Relaxed structures from a DFT study of these cases:
- H2O adsorbed on a full inhibitor layer of pivalic acid (bound by tBuCOOH → C5H9O2* + ½ H2; 3.4 per nm²) on bare Cu(111)
- the reaction C5H9O2* + H2O → tBuCOOH + OH* at a full inhibitor layer of pivalic acid (bound by tBuCOOH → C5H9O2* + ½ H2; 3.4 per nm²) on bare Cu(111)

They can include metastable forms and reference structures, such as a clean host or a free molecule. Learned potentials proposed many of the starting structures, and made any amorphous part.

A slab (C25Cu108H45O10), relaxed in r2SCAN+rVV10 with the first 54 atoms held:
188
Lattice="13.0813 0 0 -6.5407 11.3288 0 0 0 27.5" pbc="T T F"
Cu 2.907 0 6
Cu 7.267 0 6
Cu 11.628 0 6
Cu 0.727 1.259 6
Cu 5.087 1.259 6
Cu 9.448 1.259 6
Cu -1.454 2.518 6
Cu 2.907 2.518 6
Cu 7.267 2.518 6
Cu 0.727 3.776 6
Cu 5.087 3.776 6
Cu 9.448 3.776 6
Cu -1.454 5.035 6
Cu 2.907 5.035 6
Cu 7.267 5.035 6
Cu -3.634 6.294 6
Cu 0.727 6.294 6
Cu 5.087 6.294 6
Cu -1.454 7.553 6
Cu 2.907 7.553 6
Cu 7.267 7.553 6
Cu -3.634 8.811 6
Cu 0.727 8.811 6
Cu 5.087 8.811 6
Cu -5.814 10.07 6
Cu -1.453 10.07 6
Cu 2.907 10.07 6
Cu 1.454 0 8.055
Cu 5.814 0 8.055
Cu 10.174 0 8.055
Cu -0.727 1.259 8.055
Cu 3.634 1.259 8.055
Cu 7.994 1.259 8.055
Cu 1.454 2.518 8.055
Cu 5.814 2.518 8.055
Cu 10.174 2.518 8.055
Cu -0.727 3.776 8.055
Cu 3.634 3.776 8.055
Cu 7.994 3.776 8.055
Cu -2.907 5.035 8.055
Cu 1.454 5.035 8.055
Cu 5.814 5.035 8.055
Cu -0.727 6.294 8.055
Cu 3.634 6.294 8.055
Cu 7.994 6.294 8.055
Cu -2.907 7.553 8.055
Cu 1.454 7.553 8.055
Cu 5.814 7.553 8.055
Cu -5.087 8.811 8.055
Cu -0.727 8.811 8.055
Cu 3.634 8.811 8.055
Cu -2.907 10.07 8.055
Cu 1.454 10.07 8.055
Cu 5.814 10.07 8.055
Cu -0.002 0.005 10.1
Cu 2.166 1.254 10.112
Cu 6.537 1.255 10.097
Cu 10.909 1.279 10.12
Cu 4.34 2.52 10.136
Cu 8.694 2.502 10.111
Cu 2.167 3.737 10.131
Cu 6.527 3.746 10.127
Cu 10.898 3.75 10.091
Cu -0.002 5.001 10.085
Cu 4.388 5.014 10.144
Cu 8.712 5.022 10.075
Cu -2.189 6.287 10.067
Cu 2.178 6.267 10.077
Cu 6.523 6.296 10.131
Cu -0.004 7.546 10.099
Cu 4.354 7.523 10.083
Cu 8.689 7.541 10.113
Cu -2.176 8.817 10.112
Cu 2.152 8.797 10.106
Cu 6.538 8.785 10.092
Cu -0.018 10.037 10.129
Cu -4.369 10.056 10.077
Cu 4.35 10.063 10.059
Cu -2.17 11.304 10.107
Cu 2.172 11.316 10.073
Cu -0.009 2.504 10.166
Cu 5.047 8.842 12.038
Cu 5.096 1.214 12.085
Cu 9.446 1.212 12.106
Cu 9.415 3.776 12.089
Cu 2.9 5.03 12.085
Cu 7.296 5.037 12.079
Cu -1.499 5.055 12.058
Cu 0.721 6.269 12.081
Cu 9.446 6.28 12.108
Cu -1.48 7.517 12.099
Cu 2.895 7.526 12.086
Cu -3.626 8.794 12.108
Cu 7.266 10.044 12.083
Cu 2.899 10.056 12.1
Cu -3.633 11.266 12.072
Cu 0.75 11.293 12.075
Cu 5.049 11.302 12.1
Cu 0.681 1.201 12.184
Cu 7.287 2.449 12.21
Cu 2.905 2.476 12.196
Cu 0.725 3.785 12.177
Cu 5.1 3.756 12.225
Cu 5.08 6.297 12.201
Cu 7.292 7.55 12.241
Cu 0.732 8.747 12.208
Cu 11.568 2.516 12.253
Cu -1.455 10.04 12.277
O 0.822 1.135 14.135
O 2.86 2.074 14.115
O -1.573 3.297 14.115
O 0.497 4.155 14.099
O 4.903 6.9 14.085
O 7.215 2.479 14.181
O 5.449 3.859 14.162
O 6.891 7.93 14.159
O 0.657 8.738 14.176
O -1.037 10.203 14.235
C -0.627 3.959 14.643
C 5.747 7.663 14.638
C 1.906 1.478 14.691
C 6.453 3.337 14.721
H 4.42 9.954 14.661
C -0.074 9.584 14.772
H -2.503 5.791 14.952
H -0.937 6.63 14.965
H 8.745 4.504 15.132
H 7.491 5.754 15.095
H 6.104 10.284 15.08
H 8.036 0.286 15.419
H -4.798 10.301 15.415
H -3.089 10.761 15.356
C -1.61 5.992 15.547
C 5.168 9.871 15.458
H 2.406 10.099 15.543
C 7.93 4.959 15.7
H 3.231 7.939 15.661
C 5.33 8.407 15.905
C -4.01 10.85 15.934
C -0.902 4.684 15.962
H 1.048 5.637 16.045
C 1.655 10.72 16.026
C 2.129 0.997 16.122
C 6.886 3.891 16.08
H 4.138 1.805 16.177
H 5.217 5.257 16.177
C 0.342 9.937 16.202
H 5.636 0.368 16.305
H 10.336 3.607 16.34
H 4.825 10.478 16.299
H 0.008 0.637 16.436
H 8.379 2.351 16.423
H -1.914 6.541 16.442
C 3.996 7.898 16.437
H 1.245 7.98 16.512
H 8.349 5.407 16.605
H 7.388 8.607 16.575
C 0.401 5.031 16.678
C 3.24 1.795 16.791
C 5.72 4.534 16.816
H 4.064 6.867 16.785
H 2.927 2.832 16.933
C 7.55 2.826 16.945
C -1.825 3.861 16.858
H -3.856 10.387 16.912
C -0.687 10.81 16.896
C 0.853 1.082 16.954
H 0.954 4.133 16.956
C 6.421 8.306 16.973
C 0.575 8.668 17.02
H 2.031 11.033 17.004
H 4.989 3.787 17.121
H -1.619 10.27 17.055
H 0.61 2.12 17.181
H 6.838 2.052 17.234
H -1.349 2.93 17.17
H -0.369 8.152 17.206
H 6.503 7.285 17.347
H 3.677 8.522 17.274
H 0.179 5.59 17.59
H 6.086 5.036 17.716
H 3.479 1.367 17.768
H -2.074 4.435 17.754
H 6.17 8.958 17.813
H 1 0.56 17.903
H 7.934 3.291 17.858
H -0.303 11.122 17.87
H 1.01 8.932 17.987

A slab (C25Cu108H47O11), relaxed in r2SCAN+rVV10 with the first 54 atoms held:
191
Lattice="13.0813 0 0 -6.5407 11.3288 0 0 0 27.5" pbc="T T F"
Cu 2.907 0 6
Cu 7.267 0 6
Cu 11.628 0 6
Cu 0.727 1.259 6
Cu 5.087 1.259 6
Cu 9.448 1.259 6
Cu -1.454 2.518 6
Cu 2.907 2.518 6
Cu 7.267 2.518 6
Cu 0.727 3.776 6
Cu 5.087 3.776 6
Cu 9.448 3.776 6
Cu -1.454 5.035 6
Cu 2.907 5.035 6
Cu 7.267 5.035 6
Cu -3.634 6.294 6
Cu 0.727 6.294 6
Cu 5.087 6.294 6
Cu -1.454 7.553 6
Cu 2.907 7.553 6
Cu 7.267 7.553 6
Cu -3.634 8.811 6
Cu 0.727 8.811 6
Cu 5.087 8.811 6
Cu -5.814 10.07 6
Cu -1.453 10.07 6
Cu 2.907 10.07 6
Cu 1.454 0 8.055
Cu 5.814 0 8.055
Cu 10.174 0 8.055
Cu -0.727 1.259 8.055
Cu 3.634 1.259 8.055
Cu 7.994 1.259 8.055
Cu 1.454 2.518 8.055
Cu 5.814 2.518 8.055
Cu 10.174 2.518 8.055
Cu -0.727 3.776 8.055
Cu 3.634 3.776 8.055
Cu 7.994 3.776 8.055
Cu -2.907 5.035 8.055
Cu 1.454 5.035 8.055
Cu 5.814 5.035 8.055
Cu -0.727 6.294 8.055
Cu 3.634 6.294 8.055
Cu 7.994 6.294 8.055
Cu -2.907 7.553 8.055
Cu 1.454 7.553 8.055
Cu 5.814 7.553 8.055
Cu -5.087 8.811 8.055
Cu -0.727 8.811 8.055
Cu 3.634 8.811 8.055
Cu -2.907 10.07 8.055
Cu 1.454 10.07 8.055
Cu 5.814 10.07 8.055
Cu 13.079 0.001 10.097
Cu 2.165 1.258 10.107
Cu 6.538 1.259 10.097
Cu 10.906 1.277 10.116
Cu 4.336 2.519 10.131
Cu 8.69 2.504 10.113
Cu 6.522 3.75 10.122
Cu 10.9 3.746 10.092
Cu 0.001 4.997 10.082
Cu 8.716 5.021 10.071
Cu -2.187 6.289 10.062
Cu 2.189 6.253 10.101
Cu 6.526 6.293 10.123
Cu -0.002 7.548 10.088
Cu 4.356 7.521 10.081
Cu 8.693 7.538 10.11
Cu -2.173 8.818 10.11
Cu 2.151 8.795 10.1
Cu 6.54 8.782 10.091
Cu -0.018 10.04 10.128
Cu -4.37 10.054 10.072
Cu 4.348 10.062 10.056
Cu -2.17 11.303 10.101
Cu 2.17 11.316 10.071
Cu -0.008 2.499 10.162
Cu 2.175 3.756 10.172
Cu 4.367 5.018 10.176
Cu 5.051 8.846 12.034
Cu 5.093 1.209 12.078
Cu 9.438 1.212 12.103
Cu 9.42 3.777 12.091
Cu 7.306 5.036 12.071
Cu -1.501 5.057 12.051
Cu 0.696 6.274 12.06
Cu 9.453 6.277 12.108
Cu -1.481 7.52 12.096
Cu 2.904 7.552 12.075
Cu -3.616 8.795 12.104
Cu 7.268 10.04 12.08
Cu 2.895 10.062 12.098
Cu -3.629 11.257 12.062
Cu 0.748 11.298 12.079
Cu 5.046 11.3 12.092
Cu 0.68 1.193 12.179
Cu 2.898 2.45 12.192
Cu 7.286 2.457 12.22
Cu 5.115 3.74 12.2
Cu 0.678 3.773 12.177
Cu 2.894 5.055 12.207
Cu 5.121 6.317 12.19
Cu 7.318 7.556 12.239
Cu 0.732 8.748 12.196
Cu 11.556 2.505 12.251
Cu -1.451 10.043 12.279
O 0.849 1.042 14.133
O 2.823 2.104 14.141
O 5.012 6.887 14.087
O 7.17 2.524 14.199
O -1.593 3.153 14.169
O 5.345 3.812 14.191
O 0.464 4.016 14.155
O 2.907 5.057 14.245
O 6.967 7.972 14.17
O 0.631 8.683 14.163
O -1.028 10.186 14.243
H 2.134 4.518 14.502
H 3.72 4.59 14.522
C 5.825 7.684 14.637
H 4.44 9.946 14.604
C 1.908 1.433 14.7
C -0.666 3.818 14.703
C 6.379 3.336 14.752
C -0.08 9.537 14.77
H -2.545 5.649 14.974
H -0.981 6.487 14.996
H 6.113 10.315 15.036
H 7.485 5.722 15.124
H 8.697 4.437 15.217
H -3.044 10.73 15.342
H 7.99 0.257 15.442
C 5.181 9.891 15.411
H -4.746 10.247 15.389
H 2.395 10.089 15.505
C -1.659 5.855 15.578
H 3.281 7.912 15.581
C 7.881 4.923 15.754
C 5.36 8.438 15.883
C -3.968 10.8 15.918
C -0.955 4.552 16.013
C 1.641 10.678 16.022
C 2.151 0.938 16.123
C 6.796 3.89 16.114
H 4.15 1.777 16.174
H 5.205 5.349 16.189
H 0.961 5.574 16.152
C 0.348 9.863 16.203
H 4.814 10.506 16.236
H 5.602 0.262 16.366
H 10.295 3.444 16.362
C 4.018 7.92 16.385
H 0.044 0.527 16.46
H 8.222 2.298 16.491
H -1.972 6.413 16.464
H 1.3 7.922 16.452
H 7.394 8.679 16.611
H 8.283 5.373 16.666
C 3.255 1.743 16.794
C 5.639 4.578 16.823
C 0.331 4.917 16.752
H 4.088 6.906 16.778
C -1.885 3.727 16.901
H -3.809 10.328 16.891
C -0.685 10.7 16.935
C 0.881 0.998 16.967
H 2.926 2.772 16.962
C 7.404 2.806 16.999
H 0.913 4.031 17.013
C 6.42 8.366 16.983
C 0.616 8.578 16.984
H 2.033 10.973 17
H 4.856 3.866 17.087
H -1.6 10.134 17.106
H 0.611 2.03 17.189
H -1.399 2.813 17.244
H -0.315 8.036 17.159
H 3.658 8.57 17.185
H 6.657 2.061 17.279
H 6.508 7.35 17.371
H 5.997 5.042 17.745
H 0.083 5.44 17.678
H 3.509 1.305 17.763
H -2.171 4.312 17.778
H 6.134 9.022 17.809
H 1.051 0.486 17.917
H 7.79 3.261 17.914
H -0.286 11.004 17.907
H 1.05 8.824 17.957

A slab (C25Cu108H47O11), relaxed in r2SCAN+rVV10 with the first 54 atoms held:
191
Lattice="13.0813 0 0 -6.5407 11.3288 0 0 0 27.5" pbc="T T F"
Cu 2.907 0 6
Cu 7.267 0 6
Cu 11.628 0 6
Cu 0.727 1.259 6
Cu 5.087 1.259 6
Cu 9.448 1.259 6
Cu -1.454 2.518 6
Cu 2.907 2.518 6
Cu 7.267 2.518 6
Cu 0.727 3.776 6
Cu 5.087 3.776 6
Cu 9.448 3.776 6
Cu -1.454 5.035 6
Cu 2.907 5.035 6
Cu 7.267 5.035 6
Cu -3.634 6.294 6
Cu 0.727 6.294 6
Cu 5.087 6.294 6
Cu -1.454 7.553 6
Cu 2.907 7.553 6
Cu 7.267 7.553 6
Cu -3.634 8.811 6
Cu 0.727 8.811 6
Cu 5.087 8.811 6
Cu -5.814 10.07 6
Cu -1.453 10.07 6
Cu 2.907 10.07 6
Cu 1.454 0 8.055
Cu 5.814 0 8.055
Cu 10.174 0 8.055
Cu -0.727 1.259 8.055
Cu 3.634 1.259 8.055
Cu 7.994 1.259 8.055
Cu 1.454 2.518 8.055
Cu 5.814 2.518 8.055
Cu 10.174 2.518 8.055
Cu -0.727 3.776 8.055
Cu 3.634 3.776 8.055
Cu 7.994 3.776 8.055
Cu -2.907 5.035 8.055
Cu 1.454 5.035 8.055
Cu 5.814 5.035 8.055
Cu -0.727 6.294 8.055
Cu 3.634 6.294 8.055
Cu 7.994 6.294 8.055
Cu -2.907 7.553 8.055
Cu 1.454 7.553 8.055
Cu 5.814 7.553 8.055
Cu -5.087 8.811 8.055
Cu -0.727 8.811 8.055
Cu 3.634 8.811 8.055
Cu -2.907 10.07 8.055
Cu 1.454 10.07 8.055
Cu 5.814 10.07 8.055
Cu -0.001 0.004 10.097
Cu 2.167 1.261 10.111
Cu 6.537 1.256 10.094
Cu 10.907 1.276 10.115
Cu 4.337 2.521 10.139
Cu 8.693 2.503 10.11
Cu 6.521 3.748 10.125
Cu 10.9 3.747 10.091
Cu -0.001 5.002 10.08
Cu 8.716 5.02 10.072
Cu -2.188 6.289 10.063
Cu 2.188 6.252 10.101
Cu 6.527 6.291 10.12
Cu -0.001 7.545 10.091
Cu 4.359 7.52 10.08
Cu 8.692 7.539 10.11
Cu -2.175 8.818 10.11
Cu 2.15 8.797 10.095
Cu 6.541 8.783 10.09
Cu -0.02 10.039 10.127
Cu -4.369 10.056 10.071
Cu 4.349 10.063 10.055
Cu -2.17 11.303 10.102
Cu 2.169 11.315 10.072
Cu -0.009 2.5 10.159
Cu 2.173 3.759 10.169
Cu 4.367 5.013 10.18
Cu -1.503 5.059 12.049
Cu 5.056 8.847 12.034
Cu 5.088 1.209 12.081
Cu 9.44 1.204 12.1
Cu 9.42 3.776 12.092
Cu 7.304 5.034 12.072
Cu 0.7 6.276 12.069
Cu 9.45 6.278 12.109
Cu -1.484 7.521 12.095
Cu 2.91 7.556 12.065
Cu -3.621 8.796 12.104
Cu 7.269 10.044 12.078
Cu 2.9 10.059 12.099
Cu -3.629 11.262 12.065
Cu 0.746 11.29 12.076
Cu 5.051 11.298 12.094
Cu 0.686 1.199 12.18
Cu 7.292 2.444 12.205
Cu 2.901 2.459 12.198
Cu 5.125 3.738 12.226
Cu 0.676 3.774 12.166
Cu 2.893 5.056 12.206
Cu 5.121 6.321 12.181
Cu 7.31 7.556 12.237
Cu 0.733 8.747 12.193
Cu 11.549 2.499 12.251
Cu -1.454 10.042 12.279
O 0.86 1.089 14.135
O 0.374 4.098 14.077
O 5.038 6.772 14.142
O 2.763 2.272 14.186
O 7.229 2.443 14.183
O -1.646 3.138 14.165
O 5.456 3.807 14.196
O 2.944 5.079 14.248
O 6.939 7.937 14.174
O 0.637 8.678 14.16
O -1.033 10.17 14.244
H 2.942 4.141 14.517
H 3.81 5.451 14.497
C 1.883 1.53 14.724
C 6.47 3.285 14.742
C -0.721 3.849 14.657
C 5.829 7.61 14.675
H 4.444 9.875 14.665
C -0.08 9.526 14.769
H -2.558 5.707 14.975
H -0.984 6.524 15
H 8.773 4.42 15.146
H 7.533 5.682 15.122
H 6.117 10.24 15.093
H -3.059 10.813 15.297
H 8.033 0.209 15.43
H -4.76 10.321 15.368
C 5.187 9.813 15.468
H 2.404 10.023 15.535
C -1.665 5.891 15.576
C 7.968 4.881 15.723
H 3.287 7.835 15.664
C 5.375 8.356 15.929
C -3.974 10.87 15.89
C -0.969 4.575 15.982
H 0.989 5.517 16.027
C 1.655 10.638 16.03
C 2.139 1.002 16.133
C 6.917 3.822 16.103
H 4.145 1.819 16.199
C 0.345 9.851 16.203
H 5.31 5.254 16.261
H 4.825 10.419 16.302
H 5.63 0.275 16.352
H 0.027 0.602 16.446
H 8.382 2.251 16.415
H 10.282 3.49 16.393
C 4.044 7.827 16.45
H -1.967 6.436 16.474
H 1.256 7.891 16.462
H 8.398 5.323 16.626
H 7.418 8.62 16.618
C 0.35 4.917 16.674
C 3.249 1.788 16.817
H 4.125 6.809 16.831
C -1.874 3.755 16.896
H 0.902 4.016 16.945
C 5.774 4.476 16.863
H -3.793 10.383 16.851
C -0.682 10.707 16.922
C 0.872 1.026 16.984
C 7.57 2.737 16.953
H 2.933 2.818 17.001
C 6.457 8.286 17.008
C 0.587 8.565 16.991
H 2.037 10.942 17.008
H 5.009 3.75 17.137
H -1.61 10.158 17.077
H 6.844 1.975 17.241
H -1.388 2.829 17.207
H -0.353 8.041 17.171
H 0.618 2.044 17.279
H 3.696 8.464 17.266
H 6.569 7.267 17.382
H 0.146 5.476 17.591
H 3.498 1.331 17.778
H -2.115 4.332 17.792
H 6.155 4.928 17.783
H 6.178 8.928 17.847
H 1.035 0.447 17.896
H 7.974 3.184 17.864
H -0.292 11 17.9
H 1.029 8.808 17.962

A slab (C25Cu108H45O10), relaxed in r2SCAN+rVV10 with the first 54 atoms held:
188
Lattice="13.0813 0 0 -6.5407 11.3288 0 0 0 27.5" pbc="T T F"
Cu 2.907 0 6
Cu 7.267 0 6
Cu 11.628 0 6
Cu 0.727 1.259 6
Cu 5.087 1.259 6
Cu 9.448 1.259 6
Cu -1.454 2.518 6
Cu 2.907 2.518 6
Cu 7.267 2.518 6
Cu 0.727 3.776 6
Cu 5.087 3.776 6
Cu 9.448 3.776 6
Cu -1.454 5.035 6
Cu 2.907 5.035 6
Cu 7.267 5.035 6
Cu -3.634 6.294 6
Cu 0.727 6.294 6
Cu 5.087 6.294 6
Cu -1.454 7.553 6
Cu 2.907 7.553 6
Cu 7.267 7.553 6
Cu -3.634 8.811 6
Cu 0.727 8.811 6
Cu 5.087 8.811 6
Cu -5.814 10.07 6
Cu -1.453 10.07 6
Cu 2.907 10.07 6
Cu 1.454 0 8.055
Cu 5.814 0 8.055
Cu 10.174 0 8.055
Cu -0.727 1.259 8.055
Cu 3.634 1.259 8.055
Cu 7.994 1.259 8.055
Cu 1.454 2.518 8.055
Cu 5.814 2.518 8.055
Cu 10.174 2.518 8.055
Cu -0.727 3.776 8.055
Cu 3.634 3.776 8.055
Cu 7.994 3.776 8.055
Cu -2.907 5.035 8.055
Cu 1.454 5.035 8.055
Cu 5.814 5.035 8.055
Cu -0.727 6.294 8.055
Cu 3.634 6.294 8.055
Cu 7.994 6.294 8.055
Cu -2.907 7.553 8.055
Cu 1.454 7.553 8.055
Cu 5.814 7.553 8.055
Cu -5.087 8.811 8.055
Cu -0.727 8.811 8.055
Cu 3.634 8.811 8.055
Cu -2.907 10.07 8.055
Cu 1.454 10.07 8.055
Cu 5.814 10.07 8.055
Cu -0.001 0.006 10.101
Cu 2.167 1.254 10.112
Cu 6.537 1.254 10.096
Cu 10.908 1.278 10.114
Cu 4.343 2.52 10.137
Cu 8.693 2.499 10.103
Cu 2.171 3.741 10.127
Cu 6.527 3.745 10.127
Cu 10.894 3.756 10.088
Cu -0.01 5 10.098
Cu 4.391 5.015 10.147
Cu 8.71 5.024 10.072
Cu -2.182 6.274 10.084
Cu 2.178 6.267 10.075
Cu 6.522 6.3 10.13
Cu -0.003 7.549 10.101
Cu 4.355 7.523 10.084
Cu 8.69 7.543 10.108
Cu -2.176 8.815 10.112
Cu 2.151 8.797 10.108
Cu 6.538 8.788 10.091
Cu -0.019 10.036 10.13
Cu -4.369 10.056 10.078
Cu 4.35 10.064 10.059
Cu -2.171 11.303 10.106
Cu 2.171 11.315 10.072
Cu -0.003 2.506 10.158
Cu 5.046 8.848 12.036
Cu 5.097 1.211 12.084
Cu 9.451 1.215 12.106
Cu 9.39 3.77 12.073
Cu -1.517 5.041 12.107
Cu 2.907 5.034 12.085
Cu 7.286 5.043 12.076
Cu 0.722 6.271 12.076
Cu 9.432 6.287 12.101
Cu -1.48 7.513 12.101
Cu 2.894 7.527 12.087
Cu -3.625 8.795 12.107
Cu 7.265 10.05 12.085
Cu 2.9 10.058 12.102
Cu -3.634 11.266 12.074
Cu 0.752 11.293 12.073
Cu 5.048 11.309 12.101
Cu 0.678 1.207 12.188
Cu 7.282 2.444 12.206
Cu 2.915 2.471 12.192
Cu 11.574 2.513 12.215
Cu 0.755 3.78 12.176
Cu 5.103 3.755 12.235
Cu 5.079 6.301 12.207
Cu 7.287 7.558 12.234
Cu 0.731 8.748 12.218
Cu -1.457 10.037 12.275
O -1.583 3.742 13.921
O 0.798 1.178 14.145
O 2.857 2.071 14.109
O 0.603 4.153 14.136
O 4.916 6.894 14.099
O 6.871 7.986 14.14
O 7.261 2.505 14.178
O 5.475 3.857 14.173
O 0.688 8.816 14.188
O -1.033 10.25 14.229
C -0.569 4.182 14.579
C 5.74 7.689 14.634
C 1.89 1.508 14.695
C 6.495 3.357 14.721
H 4.434 9.997 14.672
C -0.051 9.665 14.77
H -2.473 6.006 14.972
H -0.909 6.85 14.976
H 8.749 4.627 15.065
H 7.438 5.815 15.055
H 6.116 10.308 15.11
H 8.106 0.359 15.362
H -3.115 10.804 15.387
C 5.174 9.898 15.475
H 2.437 10.154 15.54
H -4.822 10.342 15.472
C -1.567 6.191 15.552
C 7.928 5.046 15.653
H 3.219 7.977 15.651
C -0.851 4.874 15.909
C 5.322 8.428 15.904
H 1.108 5.802 16.028
C 1.699 10.807 15.998
C -4.031 10.903 15.974
C 2.108 1.053 16.135
C 6.944 3.934 16.066
H 5.713 0.528 16.227
H 4.121 1.85 16.182
H 10.383 3.787 16.234
H 5.216 5.223 16.211
C 0.369 10.061 16.188
H 4.828 10.496 16.321
H 8.507 2.456 16.367
C 3.985 7.916 16.425
H -0.016 0.711 16.453
H 8.349 5.52 16.544
H -1.85 6.709 16.472
C 0.452 5.182 16.64
H 1.23 8.098 16.571
H 7.382 8.6 16.579
C 3.22 1.862 16.79
C -1.776 4.007 16.765
C 5.771 4.526 16.836
H 4.048 6.878 16.752
C -0.647 10.978 16.843
H 2.915 2.904 16.904
C 7.681 2.905 16.917
H 0.995 4.269 16.885
C 0.833 1.157 16.966
H -1.305 3.06 17.031
C 6.41 8.308 16.974
H -3.867 10.458 16.959
H -1.597 10.469 16.995
H 2.076 11.141 16.968
C 0.573 8.817 17.053
H 7.011 2.109 17.24
H 0.6 2.2 17.18
H 5.086 3.745 17.164
H 6.479 7.285 17.345
H -0.382 8.33 17.258
H 3.67 8.525 17.276
H 0.235 5.714 17.569
H -2.023 4.538 17.688
H 6.139 5.046 17.724
H 3.449 1.458 17.78
H 8.081 3.396 17.808
H 6.165 8.96 17.816
H -0.274 11.301 17.818
H 0.976 0.645 17.921
H 1.014 9.109 18.009

A slab (C20Cu108H37O9), relaxed in r2SCAN+rVV10 with the first 54 atoms held:
174
Lattice="13.0813 0 0 -6.5407 11.3288 0 0 0 27.5" pbc="T T F"
Cu 2.907 0 6
Cu 7.267 0 6
Cu 11.628 0 6
Cu 0.727 1.259 6
Cu 5.087 1.259 6
Cu 9.448 1.259 6
Cu -1.454 2.518 6
Cu 2.907 2.518 6
Cu 7.267 2.518 6
Cu 0.727 3.776 6
Cu 5.087 3.776 6
Cu 9.448 3.776 6
Cu -1.454 5.035 6
Cu 2.907 5.035 6
Cu 7.267 5.035 6
Cu -3.634 6.294 6
Cu 0.727 6.294 6
Cu 5.087 6.294 6
Cu -1.454 7.553 6
Cu 2.907 7.553 6
Cu 7.267 7.553 6
Cu -3.634 8.811 6
Cu 0.727 8.811 6
Cu 5.087 8.811 6
Cu -5.814 10.07 6
Cu -1.453 10.07 6
Cu 2.907 10.07 6
Cu 1.454 0 8.055
Cu 5.814 0 8.055
Cu 10.174 0 8.055
Cu -0.727 1.259 8.055
Cu 3.634 1.259 8.055
Cu 7.994 1.259 8.055
Cu 1.454 2.518 8.055
Cu 5.814 2.518 8.055
Cu 10.174 2.518 8.055
Cu -0.727 3.776 8.055
Cu 3.634 3.776 8.055
Cu 7.994 3.776 8.055
Cu -2.907 5.035 8.055
Cu 1.454 5.035 8.055
Cu 5.814 5.035 8.055
Cu -0.727 6.294 8.055
Cu 3.634 6.294 8.055
Cu 7.994 6.294 8.055
Cu -2.907 7.553 8.055
Cu 1.454 7.553 8.055
Cu 5.814 7.553 8.055
Cu -5.087 8.811 8.055
Cu -0.727 8.811 8.055
Cu 3.634 8.811 8.055
Cu -2.907 10.07 8.055
Cu 1.454 10.07 8.055
Cu 5.814 10.07 8.055
Cu 0.008 0.006 10.1
Cu 8.721 0.003 10.094
Cu 2.178 1.262 10.119
Cu 6.539 1.261 10.095
Cu 10.893 1.263 10.098
Cu -0.008 2.489 10.132
Cu 8.708 2.51 10.133
Cu 2.191 3.744 10.099
Cu 6.529 3.749 10.126
Cu 10.893 3.755 10.102
Cu -0.009 5.018 10.07
Cu 8.723 5.006 10.104
Cu -2.19 6.286 10.074
Cu 2.174 6.268 10.08
Cu 6.517 6.302 10.129
Cu -0.004 7.549 10.11
Cu 4.345 7.524 10.082
Cu 8.684 7.537 10.11
Cu -2.18 8.806 10.104
Cu 2.142 8.791 10.102
Cu 6.538 8.785 10.093
Cu -0.02 10.037 10.114
Cu -4.365 10.057 10.078
Cu 4.346 10.057 10.054
Cu -2.172 11.304 10.1
Cu 4.345 2.528 10.152
Cu 4.387 5.02 10.161
Cu 5.041 8.827 12.036
Cu 5.073 1.221 12.086
Cu 0.719 3.8 12.085
Cu 2.873 5.028 12.1
Cu -1.442 5.054 12.099
Cu 7.283 5.057 12.072
Cu -3.623 6.296 12.114
Cu 0.715 6.257 12.112
Cu -1.478 7.514 12.109
Cu 2.87 7.522 12.091
Cu -3.637 8.792 12.098
Cu 2.891 10.028 12.085
Cu 7.271 10.044 12.087
Cu -3.648 11.285 12.081
Cu 0.722 11.29 12.065
Cu 5.078 11.268 12.064
Cu 9.422 1.138 12.161
Cu 0.714 1.203 12.21
Cu -1.38 2.517 12.168
Cu 2.9 2.499 12.223
Cu 7.245 2.457 12.19
Cu 9.424 3.844 12.175
Cu 5.061 6.308 12.213
Cu 7.285 7.552 12.246
Cu 0.717 8.759 12.229
Cu -1.482 10.044 12.212
Cu 5.099 3.777 12.253
O 10.162 2.466 13.429
O 4.821 7.095 14.049
O 0.729 1.367 14.175
O 2.676 2.48 14.18
O 7.346 2.628 14.163
O 5.572 3.995 14.178
O 6.885 7.951 14.172
O 0.595 8.898 14.194
O -1.276 10.135 14.171
H 9.984 2.437 14.375
C 5.714 7.792 14.622
C 6.597 3.49 14.714
H 4.247 10.058 14.685
C 1.661 2 14.755
C -0.284 9.615 14.754
H 5.964 10.446 14.924
H 7.828 5.85 15.111
H 9.011 4.537 15.22
C 5.077 10.02 15.4
H 7.702 0.301 15.691
C 8.186 5.032 15.74
H 3.226 8.033 15.774
C 5.324 8.576 15.879
H 0.181 3.914 16.009
H 2.07 10.132 15.955
H -0.649 2.352 16.116
C 7.059 4.035 16.07
H 5.486 5.515 16.133
H 5.178 0.34 16.24
C -0.074 9.92 16.236
C 1.514 2.205 16.263
H 2.752 3.991 16.317
H 4.81 10.646 16.257
C 1.23 10.729 16.308
H 7.387 8.965 16.436
H 8.448 2.409 16.477
C 0.187 2.938 16.502
C 4.039 8.034 16.501
H 0.634 0.239 16.559
H 3.623 2.495 16.634
H 0.888 8.005 16.593
H 2.395 0.272 16.735
H 8.574 5.463 16.668
H -2.172 10.179 16.723
C 2.681 3.018 16.807
C 5.925 4.76 16.782
C -1.236 10.736 16.793
C 1.474 0.826 16.93
H 4.165 7.015 16.868
C 6.477 8.566 16.884
C 7.609 2.917 16.953
H -0.843 8.019 16.962
C 0.078 8.605 17.006
H 5.133 4.068 17.068
H 6.842 2.171 17.171
H 6.682 7.554 17.235
H 3.751 8.667 17.344
H 1.421 11.035 17.34
H 0.043 3.096 17.573
H 6.304 5.237 17.689
H 6.212 9.18 17.748
H -1.051 10.972 17.844
H 2.558 3.171 17.882
H 7.952 3.339 17.9
H 1.369 0.944 18.011
H 0.296 8.816 18.055
